Computed properties of CaCo2C2 (I4/mmm)

This crystal was modelled from SrCo2C2 (I4/mmm; itself a constructed crystal) by replacing Sr by Ca.

r2SCAN: meta-GGA DFT (our DFT code), gave the structure
PBEsol: plane-wave DFT (our DFT code), relaxed for itself

Computing times, on virtual CPUs of a shared AMD EPYC server
Method | k-points | One run
r2SCAN (our DFT code) | 12×12×12 | 33 s on 1 CPU
PBEsol (our DFT code) | 12×12×12 | 23 s on 1 CPU
TM (VASP) | 12×12×12 | not given
MS2 (VASP) | 12×12×12 | not given
HSE06 (our DFT code) | 10×10×10 | 33 s on 6 CPUs
HSE12s (our DFT code) | 10×10×10 | 35 s on 6 CPUs
RPA@r2SCAN (VASP) | n/a | not given
PBEsol+DMFT (w2dynamics) | 16×16×16 | not given
One run is the wall time to compute the 5-atom cell from scratch, at fixed geometry with those k-points, plus any analysis of its bands, orbitals and charges, which differs between methods. The RPA's time for a cell covers about twenty starts of its program, on the primitive cell and several k-meshes, which count as one run. DMFT's k-points and times are for primitive cells, which can have fewer atoms, and one run covers its bands and all the iterations of its loop.

The properties listed below are for a state with no moment on Co. The formation energy's elemental references include diamond-cubic C. The plasma energy is the unscreened one, from the bands' slopes on the Fermi surface, which was sampled on a fine grid of its own, and not on the k-mesh. It is not the plasmon's energy, which is shifted by transitions between bands. Among metals that have been measured, Drude fits to optical data mostly come within 10% of such values for simple and noble metals. They are up to about 40% lower for transition metals and their compounds, and lower still for strongly correlated ones. The mean over directions is a root mean square. The resistivity is only the part that phonons cause in a perfect, ordered crystal, by the Boltzmann equation with harmonic phonons and no thermal expansion. In tests, half of 74 compounds measured 1.1 to 2 times r2SCAN's value, or 1.2 to 2.1 times PBEsol's, in part from their defects. A quarter measured more, carbides often several times as much, and a few about a third less than was computed. The mean over directions is the inverse of the mean conductivity, and is near a polycrystal's value.

{"space_group": "I4/mmm (No. 139)", "abc_angstrom": [3.325, 3.325, 10.257], "angles": [90, 90, 90], "sites": [["C", "4e", 0, 0, 0.3431], ["Co", "4d", 0, 0.5, 0.25], ["Ca", "2a", 0, 0, 0]]}

Property | r2SCAN | PBEsol
Formation energy (eV/atom) | −0.093 | −0.149
Volume per atom (Å³) | 11.34 | 11.13
Resistivity from phonons at 300 K (mean over directions), in μΩ cm | 13.1 | 12.5
Drude plasma energy (mean over directions), in eV | 3.92 | 3.95

It has no band gap in r2SCAN. It has none in HSE06 or HSE12s either. RPA@r2SCAN in the program VASP disagrees on the formation energy, giving 0.037 eV/atom. Dynamical mean-field theory (PBEsol+DMFT in w2dynamics; U = 7.3 eV and J = 0.88 eV on Co d) describes the paramagnet at 600 K. Such results depend on U and J. The paramagnet is a Fermi liquid. It has a mass enhancement of 1.1 and no large unscreened d moment.

At 0 K, r2SCAN finds no imaginary vibration in a supercell of 320 atoms. The RPA's numerical error is about 5 meV per atom in a crystal with a clear gap and 15 in one without, or at times three times that, so it doesn't resolve smaller differences. Its formation energies count from magnetic elements whose own energies can be 0.1 to 0.2 eV per atom off. In RPA@r2SCAN (VASP), at the r2SCAN geometry, this crystal's formation energy from the elements is 0.037 eV/atom.